Relaxed structures from a DFT study of an adlayer of atomic Ni on Al/Ni-terminated NiAl(110)

They can include metastable forms and reference structures, such as a clean host or a free molecule. Learned potentials proposed many of the starting structures, and made any amorphous part.

A slab (Al32Ni33), relaxed in rev-vdW-DF2 with the first 32 atoms held:
65
Lattice="9.9787 0 0 -3.3262 9.408 0 0 0 22.5" pbc="T T F"
Ni 0 0 6
Al 2.495 0 6
Ni 4.989 0 6
Al 7.484 0 6
Al -0.832 2.352 6
Ni 1.663 2.352 6
Al 4.158 2.352 6
Ni 6.652 2.352 6
Ni -1.663 4.704 6
Al 0.832 4.704 6
Ni 3.326 4.704 6
Al 5.821 4.704 6
Al -2.495 7.056 6
Ni 0 7.056 6
Al 2.495 7.056 6
Ni 4.989 7.056 6
Al 0.832 1.176 8.037
Ni 3.326 1.176 8.037
Al 5.821 1.176 8.037
Ni 8.316 1.176 8.037
Ni 0 3.528 8.037
Al 2.495 3.528 8.037
Ni 4.989 3.528 8.037
Al 7.484 3.528 8.037
Al -0.832 5.88 8.037
Ni 1.663 5.88 8.037
Al 4.158 5.88 8.037
Ni 6.653 5.88 8.037
Ni -1.663 8.232 8.037
Al 0.832 8.232 8.037
Ni 3.326 8.232 8.037
Al 5.821 8.232 8.037
Ni -0.007 0.022 10.023
Al 2.495 0 10.04
Al 4.136 2.321 10.022
Ni 1.64 2.351 10.023
Al 9.132 2.363 10.05
Al 2.51 7.045 10.05
Al -2.473 7.087 10.022
Ni 0.023 7.056 10.023
Ni 1.67 9.386 10.023
Al 7.484 0 10.058
Ni 6.639 2.365 10.059
Al 0.832 4.704 10.058
Ni 3.343 4.696 10.06
Al 5.821 4.704 10.14
Ni 8.299 4.712 10.059
Ni 5.003 7.043 10.06
Ni 3.299 1.137 11.976
Ni 8.303 1.2 11.978
Ni 4.848 3.328 12.01
Ni -0.026 3.532 11.978
Ni 1.689 5.876 11.978
Ni 6.794 6.079 12.01
Ni 3.339 8.209 11.978
Ni -1.636 8.271 11.976
Al 5.819 1.121 12.171
Al 0.817 1.186 12.171
Al 2.443 3.508 12.171
Al 7.453 3.55 12.189
Al -0.78 5.9 12.171
Al 4.188 5.859 12.19
Al 0.846 8.222 12.171
Al 5.823 8.287 12.171
Ni 5.82 4.704 13.575

A slab (Al32Ni33), relaxed in rev-vdW-DF2 with the first 32 atoms held:
65
Lattice="9.9787 0 0 -3.3262 9.408 0 0 0 22.5" pbc="T T F"
Ni 0 0 6
Al 2.495 0 6
Ni 4.989 0 6
Al 7.484 0 6
Al -0.832 2.352 6
Ni 1.663 2.352 6
Al 4.158 2.352 6
Ni 6.652 2.352 6
Ni -1.663 4.704 6
Al 0.832 4.704 6
Ni 3.326 4.704 6
Al 5.821 4.704 6
Al -2.495 7.056 6
Ni 0 7.056 6
Al 2.495 7.056 6
Ni 4.989 7.056 6
Al 0.832 1.176 8.037
Ni 3.326 1.176 8.037
Al 5.821 1.176 8.037
Ni 8.316 1.176 8.037
Ni 0 3.528 8.037
Al 2.495 3.528 8.037
Ni 4.989 3.528 8.037
Al 7.484 3.528 8.037
Al -0.832 5.88 8.037
Ni 1.663 5.88 8.037
Al 4.158 5.88 8.037
Ni 6.653 5.88 8.037
Ni -1.663 8.232 8.037
Al 0.832 8.232 8.037
Ni 3.326 8.232 8.037
Al 5.821 8.232 8.037
Ni 0.005 0.004 10.027
Ni 1.667 2.349 10.029
Ni 6.658 2.353 10.041
Ni -1.663 4.704 10.023
Ni 3.325 4.698 10.027
Al 5.824 4.712 10.044
Ni 0.001 7.05 10.041
Ni 4.974 7.066 10.045
Al 7.478 7.05 10.044
Ni 1.666 9.406 10.024
Al 2.501 0.004 10.073
Al 7.487 0.004 10.068
Al 4.157 2.345 10.073
Al -0.823 2.356 10.051
Al 0.831 4.695 10.051
Al 2.492 7.052 10.068
Ni 3.34 1.167 12.027
Ni 8.359 1.205 11.978
Ni 0.013 3.519 11.985
Ni 5.006 3.571 11.97
Ni 1.651 5.83 11.978
Ni 6.655 5.878 11.978
Ni -1.698 8.202 11.97
Ni 3.396 8.183 12.009
Al 5.852 1.25 12.137
Al 0.772 8.178 12.137
Al 0.852 1.17 12.165
Al 2.508 3.511 12.165
Al 7.504 3.545 12.169
Al -0.841 5.856 12.168
Al 4.16 5.871 12.164
Al 5.83 8.233 12.164
Ni 2.128 9.079 13.733

A slab (Al32Ni33), relaxed in rev-vdW-DF2 with the first 32 atoms held:
65
Lattice="9.9787 0 0 -3.3262 9.408 0 0 0 22.5" pbc="T T F"
Ni 0 0 6
Al 2.495 0 6
Ni 4.989 0 6
Al 7.484 0 6
Al -0.832 2.352 6
Ni 1.663 2.352 6
Al 4.158 2.352 6
Ni 6.652 2.352 6
Ni -1.663 4.704 6
Al 0.832 4.704 6
Ni 3.326 4.704 6
Al 5.821 4.704 6
Al -2.495 7.056 6
Ni 0 7.056 6
Al 2.495 7.056 6
Ni 4.989 7.056 6
Al 0.832 1.176 8.037
Ni 3.326 1.176 8.037
Al 5.821 1.176 8.037
Ni 8.316 1.176 8.037
Ni 0 3.528 8.037
Al 2.495 3.528 8.037
Ni 4.989 3.528 8.037
Al 7.484 3.528 8.037
Al -0.832 5.88 8.037
Ni 1.663 5.88 8.037
Al 4.158 5.88 8.037
Ni 6.653 5.88 8.037
Ni -1.663 8.232 8.037
Al 0.832 8.232 8.037
Ni 3.326 8.232 8.037
Al 5.821 8.232 8.037
Ni -0.001 -0.001 10.034
Ni 4.989 0.001 10.018
Ni 1.684 2.337 10.043
Al -0.815 2.358 10.044
Ni 6.667 2.374 10.023
Ni -1.663 4.704 10.02
Al 0.832 4.686 10.044
Ni 3.326 4.705 10.034
Al 5.82 4.723 10.045
Ni -0.016 7.034 10.023
Ni 4.97 7.07 10.04
Al 7.467 7.05 10.045
Al 7.478 0.001 10.084
Al 4.16 2.348 10.084
Al 2.493 7.062 10.085
Al -0.827 9.407 10.084
Ni 8.379 1.222 11.972
Ni 0.019 3.514 11.983
Ni 5.011 3.604 11.972
Ni 1.641 5.804 11.971
Ni 6.631 5.895 11.983
Ni -1.727 8.186 11.973
Ni 3.358 1.153 12.072
Al 5.902 1.29 12.088
Al 0.752 8.117 12.087
Ni 3.286 8.262 12.075
Al 0.864 1.165 12.17
Al 2.516 3.501 12.17
Al 7.508 3.563 12.172
Al -0.857 5.845 12.172
Al 4.134 5.91 12.17
Al 5.785 8.244 12.171
Ni 4.955 0.024 13.689

A slab (Al32Ni36), relaxed in rev-vdW-DF2 with the first 32 atoms held:
68
Lattice="9.9787 0 0 -3.3262 9.408 0 0 0 22.5" pbc="T T F"
Ni 0 0 6
Al 2.495 0 6
Ni 4.989 0 6
Al 7.484 0 6
Al -0.832 2.352 6
Ni 1.663 2.352 6
Al 4.158 2.352 6
Ni 6.652 2.352 6
Ni -1.663 4.704 6
Al 0.832 4.704 6
Ni 3.326 4.704 6
Al 5.821 4.704 6
Al -2.495 7.056 6
Ni 0 7.056 6
Al 2.495 7.056 6
Ni 4.989 7.056 6
Al 0.832 1.176 8.037
Ni 3.326 1.176 8.037
Al 5.821 1.176 8.037
Ni 8.316 1.176 8.037
Ni 0 3.528 8.037
Al 2.495 3.528 8.037
Ni 4.989 3.528 8.037
Al 7.484 3.528 8.037
Al -0.832 5.88 8.037
Ni 1.663 5.88 8.037
Al 4.158 5.88 8.037
Ni 6.653 5.88 8.037
Ni -1.663 8.232 8.037
Al 0.832 8.232 8.037
Ni 3.326 8.232 8.037
Al 5.821 8.232 8.037
Al -0.793 2.36 10.037
Al 4.197 2.36 10.037
Ni -1.663 4.704 10.012
Al 0.832 4.704 10.019
Ni 3.326 4.704 10.012
Al 5.821 4.704 10.019
Al 2.456 7.048 10.038
Al 7.445 7.048 10.037
Ni 0 0 10.089
Al 2.495 0 10.143
Ni 4.989 0 10.089
Al 7.484 0 10.143
Ni 1.712 2.344 10.051
Ni 6.702 2.344 10.051
Ni -0.049 7.064 10.051
Ni 4.94 7.064 10.051
Ni 0.059 3.579 11.96
Ni 5.048 3.579 11.96
Ni 1.604 5.829 11.96
Ni 6.593 5.829 11.96
Ni 3.54 1.357 12.091
Ni 8.529 1.357 12.092
Ni -1.877 8.051 12.092
Ni 3.112 8.051 12.092
Al 1.011 1.278 12.155
Al 6.001 1.278 12.155
Al 2.544 3.577 12.18
Al 7.533 3.577 12.18
Al -0.881 5.831 12.18
Al 4.109 5.831 12.18
Al 0.652 8.13 12.155
Al 5.641 8.13 12.155
Ni 2.495 0 13.671
Ni 7.484 0 13.673
Ni 0 0 13.754
Ni 4.989 0 13.754

A slab (Al32Ni36), relaxed in rev-vdW-DF2 with the first 32 atoms held:
68
Lattice="9.9787 0 0 -3.3262 9.408 0 0 0 22.5" pbc="T T F"
Ni 0 0 6
Al 2.495 0 6
Ni 4.989 0 6
Al 7.484 0 6
Al -0.832 2.352 6
Ni 1.663 2.352 6
Al 4.158 2.352 6
Ni 6.652 2.352 6
Ni -1.663 4.704 6
Al 0.832 4.704 6
Ni 3.326 4.704 6
Al 5.821 4.704 6
Al -2.495 7.056 6
Ni 0 7.056 6
Al 2.495 7.056 6
Ni 4.989 7.056 6
Al 0.832 1.176 8.037
Ni 3.326 1.176 8.037
Al 5.821 1.176 8.037
Ni 8.316 1.176 8.037
Ni 0 3.528 8.037
Al 2.495 3.528 8.037
Ni 4.989 3.528 8.037
Al 7.484 3.528 8.037
Al -0.832 5.88 8.037
Ni 1.663 5.88 8.037
Al 4.158 5.88 8.037
Ni 6.653 5.88 8.037
Ni -1.663 8.232 8.037
Al 0.832 8.232 8.037
Ni 3.326 8.232 8.037
Al 5.821 8.232 8.037
Ni 0.012 0.017 10.016
Al 7.494 0.029 10.041
Ni 1.651 2.335 10.016
Al 4.148 2.322 10.041
Al 9.131 2.363 10.027
Al 0.807 4.685 10.041
Ni 3.311 4.683 10.034
Al -2.47 7.075 10.041
Ni 5.005 7.077 10.034
Al -0.816 9.397 10.027
Ni 6.636 2.388 10.074
Al 5.819 4.705 10.128
Ni 8.277 4.707 10.074
Ni 0.039 7.053 10.074
Al 2.497 7.055 10.128
Ni 1.679 9.373 10.074
Ni 3.319 1.09 11.97
Ni 8.323 1.262 11.97
Ni -0.078 3.493 11.97
Al 4.158 5.88 11.968
Ni -1.585 8.267 11.97
Ni 4.82 3.357 12.068
Ni 1.558 5.663 12.069
Ni 6.758 6.097 12.068
Ni 3.496 8.403 12.068
Al 0.832 1.176 12.173
Al 5.821 1.176 12.188
Al 2.391 3.381 12.181
Al -0.832 5.88 12.188
Al 5.925 8.378 12.181
Al 7.425 3.57 12.256
Al 0.891 8.19 12.256
Ni 5.791 4.725 13.676
Ni 2.525 7.035 13.676
Ni 3.383 4.784 13.775
Ni 4.933 6.976 13.775

A slab (Al32Ni36, net moment 0.9 μB), relaxed in rev-vdW-DF2 with the first 32 atoms held:
68
Lattice="9.9787 0 0 -3.3262 9.408 0 0 0 22.5" pbc="T T F"
Ni 0 0 6
Al 2.495 0 6
Ni 4.989 0 6
Al 7.484 0 6
Al -0.832 2.352 6
Ni 1.663 2.352 6
Al 4.158 2.352 6
Ni 6.652 2.352 6
Ni -1.663 4.704 6
Al 0.832 4.704 6
Ni 3.326 4.704 6
Al 5.821 4.704 6
Al -2.495 7.056 6
Ni 0 7.056 6
Al 2.495 7.056 6
Ni 4.989 7.056 6
Al 0.832 1.176 8.037
Ni 3.326 1.176 8.037
Al 5.821 1.176 8.037
Ni 8.316 1.176 8.037
Ni 0 3.528 8.037
Al 2.495 3.528 8.037
Ni 4.989 3.528 8.037
Al 7.484 3.528 8.037
Al -0.832 5.88 8.037
Ni 1.663 5.88 8.037
Al 4.158 5.88 8.037
Ni 6.653 5.88 8.037
Ni -1.663 8.232 8.037
Al 0.832 8.232 8.037
Ni 3.326 8.232 8.037
Al 5.821 8.232 8.037
Al -0.785 2.396 10.036
Al 4.205 2.376 10.016
Ni -1.655 4.707 10.048
Al 0.841 4.729 10.039
Ni 3.333 4.711 10.022
Al 5.834 4.684 10.037
Ni 4.961 7.027 10.04
Al 2.465 7.051 10.037
Al 7.459 7.051 10.05
Al 4.11 9.355 10.033
Ni 9.968 0.011 10.082
Ni 6.693 2.336 10.072
Ni 1.702 2.363 10.07
Ni -0.031 7.085 10.078
Al -0.855 9.406 10.142
Ni 1.622 9.401 10.088
Ni 8.314 1.162 11.818
Ni 3.466 1.371 11.988
Ni 5.055 3.535 11.983
Ni 0.084 3.634 12.017
Ni 6.628 5.802 11.972
Ni 1.647 5.908 11.98
Ni 3.214 8.136 12.027
Ni -1.821 8.055 12.101
Al 0.919 1.278 12.165
Al 2.539 3.602 12.196
Al 4.139 5.84 12.188
Al -0.843 5.859 12.192
Al 5.701 8.123 12.154
Al 0.763 8.251 12.236
Al 5.869 1.148 12.251
Al 7.543 3.505 12.251
Ni 2.515 0.065 13.653
Ni 9.156 2.132 13.733
Ni 7.69 0.053 13.755
Ni -3.191 9.311 13.829

A slab (Al32Ni36, net moment 1.2 μB), relaxed in rev-vdW-DF2 with the first 32 atoms held:
68
Lattice="9.9787 0 0 -3.3262 9.408 0 0 0 22.5" pbc="T T F"
Ni 0 0 6
Al 2.495 0 6
Ni 4.989 0 6
Al 7.484 0 6
Al -0.832 2.352 6
Ni 1.663 2.352 6
Al 4.158 2.352 6
Ni 6.652 2.352 6
Ni -1.663 4.704 6
Al 0.832 4.704 6
Ni 3.326 4.704 6
Al 5.821 4.704 6
Al -2.495 7.056 6
Ni 0 7.056 6
Al 2.495 7.056 6
Ni 4.989 7.056 6
Al 0.832 1.176 8.037
Ni 3.326 1.176 8.037
Al 5.821 1.176 8.037
Ni 8.316 1.176 8.037
Ni 0 3.528 8.037
Al 2.495 3.528 8.037
Ni 4.989 3.528 8.037
Al 7.484 3.528 8.037
Al -0.832 5.88 8.037
Ni 1.663 5.88 8.037
Al 4.158 5.88 8.037
Ni 6.653 5.88 8.037
Ni -1.663 8.232 8.037
Al 0.832 8.232 8.037
Ni 3.326 8.232 8.037
Al 5.821 8.232 8.037
Ni 0.019 0.004 10.042
Ni 6.645 2.371 10.047
Al 9.146 2.351 10.049
Al 0.777 4.647 9.998
Ni 3.276 4.686 10.022
Ni 5.014 7.082 10.021
Al -0.81 9.394 10.046
Ni 5.012 0.007 10.075
Al 7.501 0.018 10.067
Ni 1.674 2.335 10.055
Al 4.165 2.354 10.074
Al 5.811 4.708 10.08
Ni 8.282 4.705 10.061
Al -2.481 7.054 10.088
Ni 0.01 7.05 10.066
Al 2.515 7.11 10.064
Ni 1.532 5.832 11.812
Al 4.099 5.861 11.949
Ni 3.348 1.111 11.98
Ni 8.347 1.225 11.987
Ni -0.035 3.499 12.025
Ni -1.578 8.247 11.996
Ni 5.007 3.493 12.053
Ni 6.658 5.902 12.063
Ni 3.456 8.367 12.113
Al 0.86 1.179 12.189
Al 5.842 1.197 12.19
Al 2.501 3.437 12.199
Al 7.479 3.542 12.196
Al 5.932 8.313 12.185
Al -0.855 5.863 12.251
Al 0.912 8.209 12.269
Ni 2.521 6.776 13.699
Ni 1.238 4.698 13.807
Ni 4.897 6.925 13.752
Ni 3.685 4.659 13.882

A slab (Al32Ni40), relaxed in rev-vdW-DF2 with the first 32 atoms held:
72
Lattice="9.9787 0 0 -3.3262 9.408 0 0 0 22.5" pbc="T T F"
Ni 0 0 6
Al 2.495 0 6
Ni 4.989 0 6
Al 7.484 0 6
Al -0.832 2.352 6
Ni 1.663 2.352 6
Al 4.158 2.352 6
Ni 6.652 2.352 6
Ni -1.663 4.704 6
Al 0.832 4.704 6
Ni 3.326 4.704 6
Al 5.821 4.704 6
Al -2.495 7.056 6
Ni 0 7.056 6
Al 2.495 7.056 6
Ni 4.989 7.056 6
Al 0.832 1.176 8.037
Ni 3.326 1.176 8.037
Al 5.821 1.176 8.037
Ni 8.316 1.176 8.037
Ni 0 3.528 8.037
Al 2.495 3.528 8.037
Ni 4.989 3.528 8.037
Al 7.484 3.528 8.037
Al -0.832 5.88 8.037
Ni 1.663 5.88 8.037
Al 4.158 5.88 8.037
Ni 6.653 5.88 8.037
Ni -1.663 8.232 8.037
Al 0.832 8.232 8.037
Ni 3.326 8.232 8.037
Al 5.821 8.232 8.037
Ni -0.072 7.028 10.046
Al 2.437 7.006 10.031
Ni 4.918 7.028 10.046
Al 7.427 7.006 10.031
Ni 0.047 0.017 10.056
Al 2.534 0.042 10.069
Ni 5.037 0.017 10.056
Al 7.523 0.042 10.069
Al -0.799 2.349 10.061
Al 4.191 2.349 10.061
Ni 1.7 2.355 10.076
Ni 6.689 2.355 10.076
Ni -1.651 4.7 10.073
Al 0.845 4.704 10.064
Ni 3.339 4.7 10.073
Al 5.835 4.704 10.064
Ni -1.76 8.2 11.876
Ni 3.23 8.199 11.876
Ni 0.073 3.505 11.983
Ni 5.063 3.505 11.983
Al 0.752 8.211 11.987
Al 5.742 8.211 11.988
Ni 3.528 1.268 12.12
Ni 8.517 1.268 12.12
Ni 1.67 5.794 12.096
Ni 6.659 5.794 12.096
Al 2.567 3.523 12.198
Al 7.556 3.523 12.198
Al -0.817 5.806 12.234
Al 4.173 5.806 12.234
Al 1.017 1.224 12.268
Al 6.007 1.224 12.269
Ni -0.781 9.136 13.809
Ni 4.208 9.136 13.81
Ni 1.711 9.156 13.837
Ni 6.701 9.156 13.837
Ni -2.097 7.048 13.919
Ni 0.408 7.007 13.938
Ni 2.893 7.047 13.919
Ni 5.397 7.008 13.938

A slab (Al32Ni40), relaxed in rev-vdW-DF2 with the first 32 atoms held:
72
Lattice="9.9787 0 0 -3.3262 9.408 0 0 0 22.5" pbc="T T F"
Ni 0 0 6
Al 2.495 0 6
Ni 4.989 0 6
Al 7.484 0 6
Al -0.832 2.352 6
Ni 1.663 2.352 6
Al 4.158 2.352 6
Ni 6.652 2.352 6
Ni -1.663 4.704 6
Al 0.832 4.704 6
Ni 3.326 4.704 6
Al 5.821 4.704 6
Al -2.495 7.056 6
Ni 0 7.056 6
Al 2.495 7.056 6
Ni 4.989 7.056 6
Al 0.832 1.176 8.037
Ni 3.326 1.176 8.037
Al 5.821 1.176 8.037
Ni 8.316 1.176 8.037
Ni 0 3.528 8.037
Al 2.495 3.528 8.037
Ni 4.989 3.528 8.037
Al 7.484 3.528 8.037
Al -0.832 5.88 8.037
Ni 1.663 5.88 8.037
Al 4.158 5.88 8.037
Ni 6.653 5.88 8.037
Ni -1.663 8.232 8.037
Al 0.832 8.232 8.037
Ni 3.326 8.232 8.037
Al 5.821 8.232 8.037
Al 9.121 2.28 10.031
Ni 8.315 4.626 10.046
Al 7.458 6.983 10.031
Ni 6.651 9.329 10.045
Ni 4.982 0.035 10.076
Al 7.481 0.011 10.064
Al 2.522 0.051 10.069
Ni 1.665 2.402 10.055
Al 4.146 2.382 10.061
Ni 6.646 2.361 10.073
Ni 3.319 4.74 10.075
Al 5.818 4.715 10.064
Al 0.859 4.755 10.069
Ni 0.002 7.106 10.056
Al 2.483 7.086 10.061
Ni 4.983 7.064 10.073
Ni 0.008 3.422 11.874
Ni -1.657 8.129 11.874
Al 0.842 1.091 11.987
Ni 4.95 3.586 11.983
Al -0.821 5.795 11.989
Ni 3.287 8.29 11.983
Ni 8.238 1.149 12.095
Ni 3.352 1.391 12.118
Ni 6.575 5.853 12.095
Ni 1.689 6.096 12.118
Al 5.797 1.239 12.197
Al 7.416 3.513 12.234
Al 4.134 5.943 12.197
Al 5.752 8.217 12.234
Al 2.484 3.714 12.265
Al 0.82 8.418 12.265
Ni 1.423 2.305 13.836
Ni 0.566 4.653 13.808
Ni -0.238 7.009 13.839
Ni -1.095 9.357 13.81
Ni 9.807 0.361 13.938
Ni -0.961 2.717 13.919
Ni 8.142 5.065 13.941
Ni -2.622 7.421 13.916

A slab (Al32Ni42), relaxed in rev-vdW-DF2 with the first 32 atoms held:
74
Lattice="9.9787 0 0 -3.3262 9.408 0 0 0 22.5" pbc="T T F"
Ni 0 0 6
Al 2.495 0 6
Ni 4.989 0 6
Al 7.484 0 6
Al -0.832 2.352 6
Ni 1.663 2.352 6
Al 4.158 2.352 6
Ni 6.652 2.352 6
Ni -1.663 4.704 6
Al 0.832 4.704 6
Ni 3.326 4.704 6
Al 5.821 4.704 6
Al -2.495 7.056 6
Ni 0 7.056 6
Al 2.495 7.056 6
Ni 4.989 7.056 6
Al 0.832 1.176 8.037
Ni 3.326 1.176 8.037
Al 5.821 1.176 8.037
Ni 8.316 1.176 8.037
Ni 0 3.528 8.037
Al 2.495 3.528 8.037
Ni 4.989 3.528 8.037
Al 7.484 3.528 8.037
Al -0.832 5.88 8.037
Ni 1.663 5.88 8.037
Al 4.158 5.88 8.037
Ni 6.653 5.88 8.037
Ni -1.663 8.232 8.037
Al 0.832 8.232 8.037
Ni 3.326 8.232 8.037
Al 5.821 8.232 8.037
Al 0.802 4.663 10.045
Ni 3.275 4.66 10.046
Al 5.771 4.664 10.038
Ni 8.273 4.71 10.02
Al 2.497 7.047 9.999
Ni 0.027 0.01 10.116
Ni 5.039 0.006 10.108
Al 7.534 0.024 10.082
Ni 1.685 2.347 10.078
Al 4.179 2.343 10.071
Ni 6.654 2.334 10.073
Al -0.809 2.354 10.067
Al -2.473 7.103 10.066
Ni 0.016 7.056 10.051
Ni 5.021 7.081 10.065
Al -0.798 9.398 10.069
Ni 1.609 5.891 11.906
Ni 6.561 5.889 11.895
Ni 3.325 8.182 11.909
Ni 3.403 1.145 11.991
Al 7.522 3.554 12.046
Al -0.883 5.852 12.016
Al 4.108 5.855 12.014
Ni 8.477 1.189 12.077
Ni 5.005 3.424 12.109
Ni 0.077 3.459 12.087
Ni -1.532 8.283 12.109
Al 0.935 1.162 12.211
Al 2.542 3.462 12.235
Al 5.903 1.135 12.313
Al 0.918 8.258 12.272
Al 5.942 8.281 12.314
Ni 4.161 9.133 13.835
Ni 7.305 2.247 13.912
Ni -1.23 4.503 13.94
Ni 6.271 4.571 13.923
Ni 1.301 4.697 13.932
Ni 0.079 6.742 13.885
Ni 7.588 6.666 13.86
Ni 2.634 6.841 13.884
Ni 5.115 6.761 13.925
Ni 3.779 4.653 13.953

A slab (Al32Ni42), relaxed in rev-vdW-DF2 with the first 32 atoms held:
74
Lattice="9.9787 0 0 -3.3262 9.408 0 0 0 22.5" pbc="T T F"
Ni 0 0 6
Al 2.495 0 6
Ni 4.989 0 6
Al 7.484 0 6
Al -0.832 2.352 6
Ni 1.663 2.352 6
Al 4.158 2.352 6
Ni 6.652 2.352 6
Ni -1.663 4.704 6
Al 0.832 4.704 6
Ni 3.326 4.704 6
Al 5.821 4.704 6
Al -2.495 7.056 6
Ni 0 7.056 6
Al 2.495 7.056 6
Ni 4.989 7.056 6
Al 0.832 1.176 8.037
Ni 3.326 1.176 8.037
Al 5.821 1.176 8.037
Ni 8.316 1.176 8.037
Ni 0 3.528 8.037
Al 2.495 3.528 8.037
Ni 4.989 3.528 8.037
Al 7.484 3.528 8.037
Al -0.832 5.88 8.037
Ni 1.663 5.88 8.037
Al 4.158 5.88 8.037
Ni 6.653 5.88 8.037
Ni -1.663 8.232 8.037
Al 0.832 8.232 8.037
Ni 3.326 8.232 8.037
Al 5.821 8.232 8.037
Al 0.801 4.663 10.045
Ni 3.274 4.66 10.047
Al 5.77 4.664 10.037
Ni 8.273 4.71 10.02
Al 2.497 7.047 9.999
Ni 0.027 0.01 10.116
Ni 5.04 0.006 10.108
Al 7.534 0.024 10.082
Ni 1.684 2.347 10.078
Al 4.179 2.343 10.071
Ni 6.654 2.333 10.073
Al -0.809 2.354 10.067
Al -2.473 7.103 10.067
Ni 0.016 7.056 10.051
Ni 5.021 7.082 10.065
Al -0.798 9.398 10.069
Ni 1.609 5.89 11.906
Ni 6.56 5.889 11.894
Ni 3.326 8.182 11.909
Ni 3.404 1.145 11.991
Al 7.521 3.554 12.045
Al -0.884 5.852 12.016
Al 4.107 5.854 12.013
Ni 8.478 1.19 12.078
Ni 5.005 3.423 12.108
Ni 0.075 3.458 12.088
Ni -1.533 8.283 12.11
Al 0.935 1.162 12.212
Al 2.541 3.463 12.235
Al 5.903 1.135 12.314
Al 0.918 8.258 12.271
Al 5.942 8.282 12.314
Ni 4.159 9.135 13.835
Ni 7.303 2.249 13.912
Ni -1.232 4.503 13.94
Ni 6.269 4.571 13.923
Ni 1.299 4.698 13.932
Ni 0.079 6.743 13.884
Ni 7.588 6.666 13.86
Ni 2.632 6.841 13.884
Ni 5.112 6.762 13.924
Ni 3.778 4.653 13.953

A slab (Al32Ni42, net moment 1.8 μB), relaxed in rev-vdW-DF2 with the first 32 atoms held:
74
Lattice="9.9787 0 0 -3.3262 9.408 0 0 0 22.5" pbc="T T F"
Ni 0 0 6
Al 2.495 0 6
Ni 4.989 0 6
Al 7.484 0 6
Al -0.832 2.352 6
Ni 1.663 2.352 6
Al 4.158 2.352 6
Ni 6.652 2.352 6
Ni -1.663 4.704 6
Al 0.832 4.704 6
Ni 3.326 4.704 6
Al 5.821 4.704 6
Al -2.495 7.056 6
Ni 0 7.056 6
Al 2.495 7.056 6
Ni 4.989 7.056 6
Al 0.832 1.176 8.037
Ni 3.326 1.176 8.037
Al 5.821 1.176 8.037
Ni 8.316 1.176 8.037
Ni 0 3.528 8.037
Al 2.495 3.528 8.037
Ni 4.989 3.528 8.037
Al 7.484 3.528 8.037
Al -0.832 5.88 8.037
Ni 1.663 5.88 8.037
Al 4.158 5.88 8.037
Ni 6.653 5.88 8.037
Ni -1.663 8.232 8.037
Al 0.832 8.232 8.037
Ni 3.326 8.232 8.037
Al 5.821 8.232 8.037
Ni 3.316 4.688 10.049
Al 7.445 6.998 10.031
Al 2.453 7.05 9.976
Ni 4.95 7.052 10.008
Ni 0.049 0.004 10.067
Al 2.53 0.032 10.077
Ni 5.038 0.047 10.054
Al 7.525 0.048 10.078
Al -0.786 2.337 10.097
Ni 1.718 2.352 10.128
Al 4.201 2.363 10.091
Ni 6.691 2.356 10.1
Al 0.829 4.673 10.052
Al 5.832 4.689 10.066
Ni 8.322 4.679 10.087
Ni -0.066 7.008 10.053
Ni 1.629 5.923 11.917
Ni -1.762 8.174 11.899
Ni 3.217 8.202 11.877
Al 4.17 5.897 12.028
Al 0.74 8.225 11.986
Al 5.743 8.18 12.001
Ni 3.522 1.232 12.124
Ni 0.101 3.502 12.058
Ni 5.108 3.511 12.063
Ni 6.69 5.774 12.086
Ni 8.498 1.211 12.151
Al 2.601 3.514 12.244
Al 7.582 3.491 12.223
Al 1.006 1.198 12.301
Al 5.997 1.212 12.321
Al -0.815 5.778 12.262
Ni 4.212 9.015 13.84
Ni -0.775 9.093 13.832
Ni 3.908 4.69 13.938
Ni 1.471 4.814 13.945
Ni 2.863 6.887 13.926
Ni 5.367 6.85 13.933
Ni -2.109 7 13.95
Ni 1.74 9.06 13.863
Ni 6.691 9.084 13.855
Ni 0.381 6.964 13.958

A slab (Al32Ni42, net moment 1.5 μB), relaxed in rev-vdW-DF2 with the first 32 atoms held:
74
Lattice="9.9787 0 0 -3.3262 9.408 0 0 0 22.5" pbc="T T F"
Ni 0 0 6
Al 2.495 0 6
Ni 4.989 0 6
Al 7.484 0 6
Al -0.832 2.352 6
Ni 1.663 2.352 6
Al 4.158 2.352 6
Ni 6.652 2.352 6
Ni -1.663 4.704 6
Al 0.832 4.704 6
Ni 3.326 4.704 6
Al 5.821 4.704 6
Al -2.495 7.056 6
Ni 0 7.056 6
Al 2.495 7.056 6
Ni 4.989 7.056 6
Al 0.832 1.176 8.037
Ni 3.326 1.176 8.037
Al 5.821 1.176 8.037
Ni 8.316 1.176 8.037
Ni 0 3.528 8.037
Al 2.495 3.528 8.037
Ni 4.989 3.528 8.037
Al 7.484 3.528 8.037
Al -0.832 5.88 8.037
Ni 1.663 5.88 8.037
Al 4.158 5.88 8.037
Ni 6.653 5.88 8.037
Ni -1.663 8.232 8.037
Al 0.832 8.232 8.037
Ni 3.326 8.232 8.037
Al 5.821 8.232 8.037
Ni 5.04 0.034 10.049
Al 2.476 7.043 9.976
Ni 4.943 7.018 10.045
Al 7.434 7.002 10.035
Ni -0.034 7.05 10.01
Ni 0.038 0.008 10.062
Al 7.523 0.027 10.083
Al 2.528 0.053 10.059
Al -0.793 2.342 10.11
Ni 6.698 2.343 10.113
Ni 1.696 2.365 10.125
Al 4.188 2.351 10.068
Al 0.836 4.676 10.067
Ni 3.334 4.693 10.085
Al 5.834 4.691 10.077
Ni 8.311 4.668 10.053
Ni 1.699 5.94 11.934
Ni -1.75 8.235 11.875
Ni 3.238 8.159 11.896
Ni 5.057 3.482 11.994
Al -0.806 5.922 12.013
Al 0.757 8.244 11.981
Al 5.752 8.164 12.01
Ni 3.492 1.244 12.115
Ni 8.472 1.187 12.145
Ni 0.068 3.498 12.113
Ni 6.663 5.747 12.133
Al 2.572 3.522 12.245
Al 4.181 5.787 12.237
Al 0.984 1.228 12.307
Al 5.967 1.174 12.298
Al 7.556 3.481 12.266
Ni -0.796 9.109 13.841
Ni -1.173 4.784 13.906
Ni 1.258 4.762 13.899
Ni 0.313 6.942 13.934
Ni 2.817 6.896 13.946
Ni -2.145 7.018 13.92
Ni 4.176 9.038 13.855
Ni 1.701 9.061 13.877
Ni 6.675 9.124 13.864
Ni 5.375 6.952 13.968
